Relaxed crystal structures

Mn3Ga (Fm-3m), relaxed in OFR2:
{"group": "Fm-3m", "cell": {"a": 5.772}, "sites": [["Ga", "4a", 0, 0, 0], ["Mn", "4b", 0.5, 0.5, 0.5], ["Mn", "8c", 0.25, 0.25, 0.25]]}
